Relaxed structures from a DFT study of these cases:
- MoCl5 adsorbed on a full inhibitor layer of aniline (bound by aniline + OH* → C6H6N* + H2O; 4.5 per nm²), less one molecule per cell, on amorphous Al2O3 with 7.2 OH per nm²
- the reaction [C6H6N]* + MoCl5 → Cl* + [C6H6N]MoCl4 at a full inhibitor layer of aniline (bound by aniline + OH* → C6H6N* + H2O; 4.5 per nm²), less one molecule per cell, on amorphous Al2O3 with 7.2 OH per nm²
- the reaction O-H* + MoCl5 → O-MoCl4* + HCl at a full inhibitor layer of aniline (bound by aniline + OH* → C6H6N* + H2O; 4.5 per nm²) on amorphous Al2O3 with 7.2 OH per nm²
- the reaction O-H* + MoCl5 → O-MoCl4* + HCl at a full inhibitor layer of aniline (bound by aniline + OH* → C6H6N* + H2O; 4.5 per nm²), less one molecule per cell, on amorphous Al2O3 with 7.2 OH per nm²
- the reaction [C6H6N]* + MoCl5 → Cl* + [C6H6N]MoCl4 at a full inhibitor layer of aniline (bound by aniline + OH* → C6H6N* + H2O; 4.5 per nm²) on amorphous Al2O3 with 7.2 OH per nm²
- MoCl5 adsorbed on a full inhibitor layer of aniline (bound by aniline + OH* → C6H6N* + H2O; 4.5 per nm²) on amorphous Al2O3 with 7.2 OH per nm²
- the reaction MoCl5 → MoCl4* + Cl* at a full inhibitor layer of aniline (bound by aniline + OH* → C6H6N* + H2O; 4.5 per nm²) on amorphous Al2O3 with 7.2 OH per nm²

They can include metastable forms and reference structures, such as a clean host or a free molecule. Learned potentials proposed many of the starting structures, and made any amorphous part.

A slab (Al36C24Cl5H34MoN4O57, net moment 1 μB), relaxed in r2SCAN+rVV10 with the first 52 atoms held:
161
Lattice="10.3634 0 0 -0.0736 10.699 0 0 0 32.5" pbc="T T F"
H 0.559 4.656 6
H 9.607 0.713 6.199
H 5.632 10.403 6.731
O 0.467 5.129 6.829
O 9.748 10.666 6.761
H 9.216 6.821 7.071
O 5.081 10.394 7.52
H 5.85 3.325 7.611
H 1.074 0.032 7.696
O 8.667 6.339 7.703
O 9.895 2.857 7.856
O 7.309 9.059 7.923
O 7.394 1.112 8.008
O 5.21 2.731 8.013
O 2.407 3.369 8.13
Al 9.449 4.684 8.081
Al 1.776 5.05 8.104
O 2.843 6.349 8.106
Al 8.641 10.293 8.097
O 1.708 0.529 8.281
Al 1.059 2.227 8.485
Al 5.694 1.061 8.626
O 7.882 4.029 8.639
O 9.609 8.793 8.656
Al 8.473 2.212 8.85
Al 5.698 9.097 8.78
Al 8.071 7.672 8.858
O 3.776 9.044 9.201
Al 3.864 3.176 9.336
O 0.419 4.942 9.326
O 9.387 0.712 9.424
Al 3.141 7.388 9.432
O 4.031 1.361 9.509
O 6.329 7.542 9.528
Al 2.936 10.63 9.5
O 5.972 10.427 9.972
Al 6.879 4.149 10.114
O 0.801 2.328 10.245
O 5.134 4.168 10.174
Al 10.305 8.272 10.16
O 1.593 7.613 10.329
O 9.011 7.104 10.36
O 7.605 2.534 10.503
O 2.728 4.054 10.619
Al 0.226 0.58 10.739
O 4.096 6.629 10.674
Al 0.954 4.024 10.781
O 1.936 10.629 10.955
O 7.274 5.504 11.122
Al 5.875 6.843 11.183
O 9.971 9.604 11.252
Al 4.009 4.947 11.604
Al 5.859 10.111 11.639
Al 8.898 5.92 11.707
O 10.066 4.533 11.956
Al 8.001 1.805 12.089
Al 2.001 7.282 12.079
O 9.721 1.301 12.224
O 6.357 8.46 12.22
O 4.371 10.569 12.506
O 6.858 0.545 12.581
O 2.486 5.657 12.563
O 5.249 5.954 12.61
O 0.289 7.42 12.652
Al 2.537 10.405 12.678
O 4.477 3.582 12.782
Al 10.104 9.122 12.896
O 2.735 8.558 13.061
O 7.603 3.106 13.173
O 2.308 1.419 13.35
O 8.629 5.902 13.508
O 0.877 10.23 13.541
Al 6.002 3.385 13.746
Al 0.34 1.198 13.76
Al 3.519 2.539 13.81
Al 9.707 4.323 13.838
Al 7.099 8.548 13.908
O 8.842 8.576 13.941
Al 5.418 0.238 14.019
Al 2.27 5.42 14.303
Al 5.169 6.187 14.308
O 0.211 2.858 14.41
Al 9.963 7.021 14.43
O 5.099 1.922 14.487
O 0.565 5.493 14.528
O 2.621 3.739 14.797
O 3.524 6.591 14.823
O 6.523 7.166 14.81
O 6.687 10.042 14.826
H 1.684 3.365 14.9
O 6.042 4.738 14.901
Al 2.874 8.344 14.938
O 4.066 9.866 14.928
O 9.41 0.821 15.042
Al 7.668 5.629 15.117
O 1.015 7.987 15.172
O 8.652 4.146 15.358
Al 9.267 2.523 15.819
Al 8.084 0.001 15.871
H 6.775 2.078 15.909
O 8.896 6.735 15.923
H 4.309 9.755 15.867
H 1.802 1.375 16.046
H 0.937 7.963 16.139
H 8.599 7.577 16.327
N 7.503 1.722 16.526
N 3.024 8.547 16.818
H 4.023 0.846 16.947
C 2.006 1.536 17.1
H 5.891 3.76 17.123
H 3.892 6.018 17.082
N 8.444 9.394 17.074
H 2.715 9.464 17.139
N 10.187 2.551 17.433
H 9.412 9.316 17.369
C 3.25 1.209 17.616
H 5.908 10.109 17.588
C 7.136 2.161 17.844
C 3.098 6.288 17.764
C 2.599 7.604 17.756
C 1.009 2.107 17.927
C 6.307 3.274 18.001
C 7.584 8.833 18.044
H 9.631 2.956 18.182
C 6.267 9.279 18.192
H 3.03 4.344 18.646
C 2.632 5.352 18.674
C 1.657 7.943 18.742
H 9.046 7.431 18.768
H 1.306 8.971 18.809
H 8.286 0.662 18.862
C 8.029 7.796 18.875
C 3.535 1.369 18.97
C 7.65 1.53 18.975
C 5.43 8.724 19.151
C 1.309 2.232 19.306
C 6.012 3.755 19.271
H 4.419 9.098 19.263
H 4.512 1.114 19.362
H 5.377 4.628 19.374
C 1.688 5.701 19.635
C 1.224 7.01 19.675
C 2.54 1.876 19.809
C 7.189 7.247 19.833
H 0.546 2.639 19.964
C 5.884 7.706 19.98
C 7.344 2.009 20.243
C 6.53 3.127 20.397
H 1.346 4.973 20.361
H 0.523 7.318 20.442
H 7.562 6.452 20.47
Cl 9.795 10.06 20.643
H 5.229 7.288 20.734
H 2.744 1.996 20.865
H 7.742 1.496 21.112
H 6.297 3.498 21.387
Cl 2.475 9.793 21.699
Mo 0.415 10.336 22.658
Cl 1.294 1.659 23.232
Cl 8.775 0.265 23.508
Cl 0.512 8.577 24.023

A slab (Al36C24Cl5H34MoN4O57, net moment 1 μB), relaxed in r2SCAN+rVV10 with the first 52 atoms held:
161
Lattice="10.3634 0 0 -0.0736 10.699 0 0 0 32.5" pbc="T T F"
H 0.559 4.656 6
H 9.607 0.713 6.199
H 5.632 10.403 6.731
O 0.467 5.129 6.829
O 9.748 10.666 6.761
H 9.216 6.821 7.071
O 5.081 10.394 7.52
H 5.85 3.325 7.611
H 1.074 0.032 7.696
O 8.667 6.339 7.703
O 9.895 2.857 7.856
O 7.309 9.059 7.923
O 7.394 1.112 8.008
O 5.21 2.731 8.013
O 2.407 3.369 8.13
Al 9.449 4.684 8.081
Al 1.776 5.05 8.104
O 2.843 6.349 8.106
Al 8.641 10.293 8.097
O 1.708 0.529 8.281
Al 1.059 2.227 8.485
Al 5.694 1.061 8.626
O 7.882 4.029 8.639
O 9.609 8.793 8.656
Al 8.473 2.212 8.85
Al 5.698 9.097 8.78
Al 8.071 7.672 8.858
O 3.776 9.044 9.201
Al 3.864 3.176 9.336
O 0.419 4.942 9.326
O 9.387 0.712 9.424
Al 3.141 7.388 9.432
O 4.031 1.361 9.509
O 6.329 7.542 9.528
Al 2.936 10.63 9.5
O 5.972 10.427 9.972
Al 6.879 4.149 10.114
O 0.801 2.328 10.245
O 5.134 4.168 10.174
Al 10.305 8.272 10.16
O 1.593 7.613 10.329
O 9.011 7.104 10.36
O 7.605 2.534 10.503
O 2.728 4.054 10.619
Al 0.226 0.58 10.739
O 4.096 6.629 10.674
Al 0.954 4.024 10.781
O 1.936 10.629 10.955
O 7.274 5.504 11.122
Al 5.875 6.843 11.183
O 9.971 9.604 11.252
Al 4.009 4.947 11.604
Al 5.861 10.107 11.637
Al 8.901 5.921 11.708
O 10.064 4.528 11.955
Al 8.004 1.804 12.089
Al 1.996 7.28 12.074
O 9.724 1.304 12.224
O 6.358 8.457 12.218
O 4.373 10.561 12.505
O 6.857 0.547 12.577
O 2.493 5.663 12.568
O 5.241 5.962 12.619
O 0.278 7.407 12.634
Al 2.538 10.406 12.675
O 4.484 3.58 12.776
Al 10.107 9.115 12.897
O 2.727 8.554 13.059
O 7.608 3.109 13.171
O 2.313 1.418 13.345
O 8.619 5.889 13.51
O 0.879 10.23 13.538
Al 6.006 3.383 13.744
Al 0.342 1.198 13.763
Al 3.521 2.541 13.804
Al 9.696 4.306 13.84
Al 7.095 8.539 13.907
O 8.837 8.563 13.93
Al 5.426 0.233 14.012
Al 2.261 5.424 14.301
Al 5.16 6.187 14.32
O 0.226 2.857 14.419
Al 9.943 7.002 14.416
O 5.099 1.916 14.48
O 0.557 5.484 14.519
O 2.617 3.745 14.781
O 6.518 7.163 14.818
O 6.695 10.038 14.82
H 1.672 3.367 14.866
O 6.036 4.733 14.902
O 3.512 6.596 14.865
Al 2.843 8.355 14.934
O 4.083 9.83 14.92
O 9.411 0.824 15.032
Al 7.663 5.616 15.127
O 0.987 7.98 15.127
O 8.65 4.129 15.365
H 6.812 2.077 15.894
Al 9.286 2.516 15.855
O 8.892 6.723 15.921
H 4.306 9.787 15.866
Al 8.022 10.694 15.863
H 1.872 1.546 15.977
H 0.866 8.09 16.081
H 8.605 7.567 16.329
N 7.513 1.704 16.532
H 4.097 0.976 16.835
N 2.832 8.696 16.811
C 2.049 1.558 17.047
H 2.674 9.676 17.041
H 5.844 3.688 17.082
H 3.096 6.045 17.104
N 8.471 9.386 17.06
H 9.436 9.342 17.372
C 3.298 1.201 17.536
N 10.196 2.479 17.46
H 5.901 10.01 17.502
C 7.072 2.098 17.839
C 1.026 1.994 17.916
C 2.564 6.531 17.91
C 2.377 7.929 17.867
C 6.2 3.181 17.972
C 7.616 8.811 18.027
C 6.275 9.201 18.127
H 9.642 2.819 18.242
H 9.12 7.495 18.836
H 8.209 0.607 18.894
C 3.558 1.167 18.902
C 8.083 7.816 18.895
C 7.524 1.442 18.984
H 2.304 4.72 19.019
C 2.145 5.794 19.004
C 1.728 8.541 18.963
H 1.582 9.619 18.952
C 5.434 8.624 19.068
H 4.408 8.962 19.143
C 5.773 3.591 19.227
H 4.536 0.888 19.271
C 1.302 1.936 19.305
H 5.094 4.433 19.311
C 2.535 1.525 19.778
C 7.236 7.239 19.831
C 5.906 7.636 19.924
H 0.532 2.253 20
C 1.542 6.419 20.093
C 1.333 7.796 20.059
C 7.085 1.853 20.236
C 6.208 2.926 20.365
H 7.628 6.472 20.487
H 5.247 7.191 20.659
H 2.707 1.502 20.848
Cl 9.295 4.302 20.801
H 0.857 8.289 20.899
H 1.251 5.842 20.957
H 7.438 1.334 21.118
H 5.876 3.241 21.346
Cl 1.361 3.463 22.729
Cl 9.499 6.624 22.997
Mo 9.705 4.388 23.128
Cl 7.924 3.101 23.542
Cl 10.222 4.55 25.369

A slab (Al36C24Cl5H34MoN4O57, net moment 1 μB), relaxed in r2SCAN+rVV10 with the first 52 atoms held:
161
Lattice="10.3634 0 0 -0.0736 10.699 0 0 0 32.5" pbc="T T F"
H 0.559 4.656 6
H 9.607 0.713 6.199
H 5.632 10.403 6.731
O 0.467 5.129 6.829
O 9.748 10.666 6.761
H 9.216 6.821 7.071
O 5.081 10.394 7.52
H 5.85 3.325 7.611
H 1.074 0.032 7.696
O 8.667 6.339 7.703
O 9.895 2.857 7.856
O 7.309 9.059 7.923
O 7.394 1.112 8.008
O 5.21 2.731 8.013
O 2.407 3.369 8.13
Al 9.449 4.684 8.081
Al 1.776 5.05 8.104
O 2.843 6.349 8.106
Al 8.641 10.293 8.097
O 1.708 0.529 8.281
Al 1.059 2.227 8.485
Al 5.694 1.061 8.626
O 7.882 4.029 8.639
O 9.609 8.793 8.656
Al 8.473 2.212 8.85
Al 5.698 9.097 8.78
Al 8.071 7.672 8.858
O 3.776 9.044 9.201
Al 3.864 3.176 9.336
O 0.419 4.942 9.326
O 9.387 0.712 9.424
Al 3.141 7.388 9.432
O 4.031 1.361 9.509
O 6.329 7.542 9.528
Al 2.936 10.63 9.5
O 5.972 10.427 9.972
Al 6.879 4.149 10.114
O 0.801 2.328 10.245
O 5.134 4.168 10.174
Al 10.305 8.272 10.16
O 1.593 7.613 10.329
O 9.011 7.104 10.36
O 7.605 2.534 10.503
O 2.728 4.054 10.619
Al 0.226 0.58 10.739
O 4.096 6.629 10.674
Al 0.954 4.024 10.781
O 1.936 10.629 10.955
O 7.274 5.504 11.122
Al 5.875 6.843 11.183
O 9.971 9.604 11.252
Al 4.009 4.947 11.604
Al 5.86 10.112 11.639
Al 8.897 5.921 11.708
O 10.065 4.534 11.956
Al 8.002 1.805 12.089
Al 2 7.28 12.078
O 9.722 1.3 12.225
O 6.358 8.46 12.22
O 4.371 10.57 12.504
O 6.859 0.546 12.58
O 2.483 5.654 12.561
O 5.25 5.953 12.609
O 0.289 7.422 12.656
Al 2.538 10.404 12.679
O 4.478 3.583 12.783
Al 10.102 9.123 12.896
O 2.736 8.556 13.057
O 7.605 3.107 13.174
O 2.306 1.419 13.35
O 8.629 5.905 13.511
O 0.878 10.228 13.543
Al 6.004 3.385 13.746
Al 0.342 1.197 13.76
Al 3.518 2.538 13.809
Al 9.706 4.325 13.838
Al 7.098 8.548 13.908
O 8.842 8.578 13.945
Al 5.413 0.238 14.021
Al 2.268 5.417 14.301
Al 5.169 6.184 14.307
O 0.207 2.857 14.41
Al 9.965 7.023 14.435
O 5.099 1.924 14.486
O 0.565 5.493 14.531
O 2.619 3.736 14.796
O 3.523 6.585 14.816
O 6.521 7.167 14.811
O 6.683 10.041 14.825
H 1.685 3.362 14.903
O 6.044 4.737 14.901
Al 2.878 8.34 14.929
O 4.05 9.883 14.924
O 9.408 0.819 15.043
Al 7.668 5.633 15.119
O 1.019 7.986 15.179
O 8.652 4.149 15.36
Al 9.262 2.522 15.811
Al 8.079 0.001 15.871
H 6.762 2.08 15.914
O 8.894 6.739 15.929
H 4.284 9.759 15.865
H 1.813 1.362 16.07
H 0.949 7.939 16.146
H 8.602 7.583 16.337
N 7.497 1.723 16.523
N 3.067 8.521 16.804
H 4.03 0.868 16.999
C 2.009 1.546 17.122
H 5.95 3.811 17.138
H 4.093 6.047 17.109
H 2.703 9.415 17.133
N 8.434 9.395 17.081
N 10.183 2.557 17.43
H 9.397 9.343 17.399
H 5.875 10.081 17.512
C 3.249 1.241 17.653
C 2.668 7.544 17.72
C 7.155 2.174 17.844
C 3.254 6.266 17.756
C 1.003 2.126 17.933
C 6.369 3.318 18.01
C 7.57 8.87 18.065
H 9.625 2.969 18.173
C 6.242 9.296 18.169
H 3.274 4.325 18.652
C 2.811 5.306 18.654
C 1.657 7.818 18.655
H 1.232 8.818 18.695
H 8.28 0.648 18.856
H 9.047 7.542 18.885
C 3.527 1.432 19.009
C 7.67 1.533 18.968
C 8.022 7.89 18.959
C 5.4 8.774 19.14
H 4.378 9.127 19.206
C 1.288 2.266 19.316
C 6.125 3.821 19.282
H 4.507 1.195 19.405
H 5.53 4.72 19.394
C 1.808 5.596 19.575
C 1.247 6.866 19.578
C 2.524 1.929 19.834
C 7.176 7.372 19.93
H 0.512 2.659 19.963
C 5.86 7.81 20.03
C 7.416 2.037 20.238
H 1.496 4.854 20.298
H 0.491 7.13 20.31
Cl 10.144 10.271 20.257
C 6.65 3.185 20.402
H 7.554 6.62 20.612
H 5.198 7.412 20.79
H 2.71 2.06 20.894
H 7.832 1.522 21.096
H 6.46 3.579 21.393
Cl 2.581 9.498 21.696
Mo 0.542 10.025 22.487
Cl 0.158 1.511 22.811
Cl 9.402 8.392 22.804
Cl 1.309 9.827 24.654

A slab (Al36C24H34N4O57), relaxed in r2SCAN+rVV10 with the first 52 atoms held:
155
Lattice="10.3634 0 0 -0.0736 10.699 0 0 0 30" pbc="T T F"
H 0.559 4.656 6
H 9.607 0.713 6.199
H 5.632 10.403 6.731
O 0.467 5.129 6.829
O 9.748 10.666 6.761
H 9.216 6.821 7.071
O 5.081 10.394 7.52
H 5.85 3.325 7.611
H 1.074 0.032 7.696
O 8.667 6.339 7.703
O 9.895 2.857 7.856
O 7.309 9.059 7.923
O 7.394 1.112 8.008
O 5.21 2.731 8.013
O 2.407 3.369 8.13
Al 9.449 4.684 8.081
Al 1.776 5.05 8.104
O 2.843 6.349 8.106
Al 8.641 10.293 8.097
O 1.708 0.529 8.281
Al 1.059 2.227 8.485
Al 5.694 1.061 8.626
O 7.882 4.029 8.639
O 9.609 8.793 8.656
Al 8.473 2.212 8.85
Al 5.698 9.097 8.78
Al 8.071 7.672 8.858
O 3.776 9.044 9.201
Al 3.864 3.176 9.336
O 0.419 4.942 9.326
O 9.387 0.712 9.424
Al 3.141 7.388 9.432
O 4.031 1.361 9.509
O 6.329 7.542 9.528
Al 2.936 10.63 9.5
O 5.972 10.427 9.972
Al 6.879 4.149 10.114
O 0.801 2.328 10.245
O 5.134 4.168 10.174
Al 10.305 8.272 10.16
O 1.593 7.613 10.329
O 9.011 7.104 10.36
O 7.605 2.534 10.503
O 2.728 4.054 10.619
Al 0.226 0.58 10.739
O 4.096 6.629 10.674
Al 0.954 4.024 10.781
O 1.936 10.629 10.955
O 7.274 5.504 11.122
Al 5.875 6.843 11.183
O 9.971 9.604 11.252
Al 4.009 4.947 11.604
Al 5.86 10.111 11.639
Al 8.898 5.92 11.705
O 10.065 4.533 11.953
Al 8.002 1.804 12.089
Al 2.001 7.284 12.08
O 9.723 1.302 12.222
O 6.358 8.459 12.22
O 4.372 10.563 12.51
O 6.859 0.544 12.583
O 2.49 5.661 12.565
O 5.247 5.956 12.613
O 0.287 7.42 12.648
Al 2.537 10.404 12.678
O 4.477 3.581 12.783
Al 10.104 9.124 12.897
O 2.733 8.556 13.067
O 7.599 3.11 13.166
O 2.311 1.419 13.347
O 8.627 5.902 13.505
O 0.877 10.232 13.54
Al 6.001 3.383 13.747
Al 0.345 1.203 13.757
Al 3.517 2.54 13.812
Al 9.707 4.32 13.834
Al 7.097 8.546 13.907
O 8.84 8.575 13.941
Al 5.416 0.234 14.022
Al 2.268 5.421 14.302
Al 5.166 6.186 14.312
O 0.224 2.864 14.401
Al 9.958 7.017 14.422
O 5.097 1.92 14.488
O 0.563 5.494 14.524
O 2.622 3.743 14.797
O 3.522 6.591 14.841
O 6.523 7.164 14.811
O 6.688 10.039 14.829
H 1.682 3.368 14.896
O 6.037 4.735 14.904
Al 2.863 8.347 14.949
O 4.064 9.859 14.935
O 9.41 0.833 15.029
Al 7.666 5.621 15.11
O 1.004 7.988 15.161
O 8.648 4.139 15.35
Al 9.292 2.53 15.832
Al 8.092 0.012 15.858
H 6.776 2.084 15.923
O 8.895 6.726 15.92
H 4.293 9.783 15.879
H 1.889 1.467 16.056
H 0.914 8.003 16.125
H 8.596 7.564 16.325
N 7.502 1.715 16.534
N 2.962 8.582 16.832
H 4.059 0.861 17.016
C 2.032 1.537 17.13
H 3.582 5.98 17.072
N 8.486 9.425 17.07
H 2.705 9.524 17.122
H 5.796 3.653 17.157
H 9.464 9.35 17.331
N 10.199 2.56 17.422
H 5.92 10.016 17.573
C 3.254 1.164 17.679
C 2.885 6.339 17.816
C 2.519 7.7 17.814
C 1.002 2.059 17.938
C 7.132 2.122 17.854
C 6.243 3.185 18.028
C 7.66 8.828 18.039
H 9.645 2.967 18.167
C 6.317 9.202 18.176
H 2.708 4.424 18.748
C 2.414 5.468 18.787
H 9.186 7.503 18.774
H 8.386 0.691 18.855
C 8.15 7.812 18.871
C 1.691 8.143 18.865
H 1.424 9.198 18.914
C 3.481 1.214 19.049
C 7.694 1.515 18.979
C 5.497 8.582 19.107
H 4.465 8.898 19.198
C 1.239 2.075 19.33
C 5.924 3.638 19.301
H 5.235 4.468 19.412
H 4.442 0.935 19.461
C 1.589 5.92 19.811
C 7.323 7.193 19.797
C 1.249 7.268 19.849
C 2.445 1.658 19.868
C 5.99 7.57 19.922
H 0.455 2.449 19.981
C 7.367 1.972 20.25
C 6.487 3.036 20.419
H 7.726 6.4 20.418
H 1.232 5.237 20.572
H 5.342 7.085 20.641
H 0.622 7.648 20.649
H 2.587 1.699 20.942
H 7.805 1.484 21.113
H 6.237 3.385 21.414

A slab (Al36C24H34N4O57), relaxed in r2SCAN+rVV10 with the first 52 atoms held:
155
Lattice="10.3634 0 0 -0.0736 10.699 0 0 0 30" pbc="T T F"
H 0.559 4.656 6
H 9.607 0.713 6.199
H 5.632 10.403 6.731
O 0.467 5.129 6.829
O 9.748 10.666 6.761
H 9.216 6.821 7.071
O 5.081 10.394 7.52
H 5.85 3.325 7.611
H 1.074 0.032 7.696
O 8.667 6.339 7.703
O 9.895 2.857 7.856
O 7.309 9.059 7.923
O 7.394 1.112 8.008
O 5.21 2.731 8.013
O 2.407 3.369 8.13
Al 9.449 4.684 8.081
Al 1.776 5.05 8.104
O 2.843 6.349 8.106
Al 8.641 10.293 8.097
O 1.708 0.529 8.281
Al 1.059 2.227 8.485
Al 5.694 1.061 8.626
O 7.882 4.029 8.639
O 9.609 8.793 8.656
Al 8.473 2.212 8.85
Al 5.698 9.097 8.78
Al 8.071 7.672 8.858
O 3.776 9.044 9.201
Al 3.864 3.176 9.336
O 0.419 4.942 9.326
O 9.387 0.712 9.424
Al 3.141 7.388 9.432
O 4.031 1.361 9.509
O 6.329 7.542 9.528
Al 2.936 10.63 9.5
O 5.972 10.427 9.972
Al 6.879 4.149 10.114
O 0.801 2.328 10.245
O 5.134 4.168 10.174
Al 10.305 8.272 10.16
O 1.593 7.613 10.329
O 9.011 7.104 10.36
O 7.605 2.534 10.503
O 2.728 4.054 10.619
Al 0.226 0.58 10.739
O 4.096 6.629 10.674
Al 0.954 4.024 10.781
O 1.936 10.629 10.955
O 7.274 5.504 11.122
Al 5.875 6.843 11.183
O 9.971 9.604 11.252
Al 4.009 4.947 11.604
Al 5.861 10.109 11.638
Al 8.9 5.921 11.706
O 10.065 4.532 11.954
Al 8.002 1.803 12.088
Al 1.998 7.283 12.078
O 9.722 1.303 12.223
O 6.357 8.458 12.22
O 4.374 10.561 12.509
O 6.86 0.542 12.583
O 2.491 5.663 12.567
O 5.244 5.958 12.617
O 0.282 7.414 12.642
Al 2.538 10.402 12.678
O 4.479 3.581 12.782
Al 10.105 9.119 12.896
O 2.731 8.554 13.067
O 7.601 3.108 13.167
O 2.315 1.416 13.35
O 8.624 5.898 13.506
O 0.878 10.23 13.538
Al 6.003 3.383 13.745
Al 0.346 1.2 13.758
Al 3.52 2.539 13.811
Al 9.704 4.315 13.835
Al 7.097 8.544 13.908
O 8.84 8.571 13.94
Al 5.421 0.233 14.02
Al 2.265 5.421 14.302
Al 5.162 6.186 14.317
O 0.227 2.862 14.401
Al 9.952 7.011 14.422
O 5.101 1.919 14.488
O 0.561 5.489 14.522
O 2.621 3.743 14.794
O 6.52 7.164 14.815
O 6.693 10.038 14.831
H 1.679 3.367 14.883
O 6.037 4.733 14.906
O 3.517 6.59 14.855
Al 2.854 8.349 14.949
O 4.075 9.85 14.929
O 9.417 0.83 15.032
Al 7.664 5.618 15.113
O 0.993 7.985 15.148
O 8.65 4.135 15.353
Al 9.297 2.526 15.838
Al 8.099 0.006 15.859
H 6.789 2.079 15.921
O 8.893 6.722 15.921
H 4.301 9.78 15.874
H 1.901 1.489 16.034
H 0.891 8.049 16.109
H 8.598 7.561 16.327
N 7.511 1.71 16.536
N 2.917 8.628 16.821
H 4.079 0.886 16.972
C 2.049 1.545 17.108
H 5.778 3.627 17.147
H 3.271 5.979 17.077
N 8.495 9.422 17.074
H 2.729 9.593 17.083
H 9.472 9.357 17.344
N 10.212 2.552 17.424
C 3.276 1.172 17.645
H 5.925 9.998 17.569
C 2.434 7.812 17.839
C 1.018 2.047 17.928
C 7.133 2.116 17.854
C 2.661 6.422 17.852
C 6.23 3.169 18.022
C 7.667 8.816 18.037
H 9.659 2.946 18.176
C 6.322 9.183 18.169
H 2.352 4.554 18.842
H 9.197 7.493 18.771
H 8.397 0.701 18.864
C 2.163 5.622 18.87
C 8.16 7.798 18.865
C 1.709 8.358 18.918
C 3.509 1.198 19.014
C 7.699 1.521 18.983
H 1.544 9.433 18.95
C 5.5 8.554 19.093
H 4.466 8.863 19.182
C 1.264 2.042 19.32
C 5.902 3.623 19.292
H 4.472 0.915 19.418
H 5.198 4.441 19.398
C 2.474 1.621 19.845
C 7.332 7.172 19.785
C 1.447 6.176 19.926
C 5.996 7.541 19.905
C 1.236 7.551 19.944
H 0.48 2.402 19.981
C 7.365 1.98 20.251
C 6.473 3.035 20.414
H 7.737 6.38 20.405
H 5.347 7.051 20.621
H 1.066 5.548 20.723
H 0.686 8.005 20.761
H 2.621 1.645 20.919
H 7.807 1.502 21.117
H 6.218 3.388 21.406
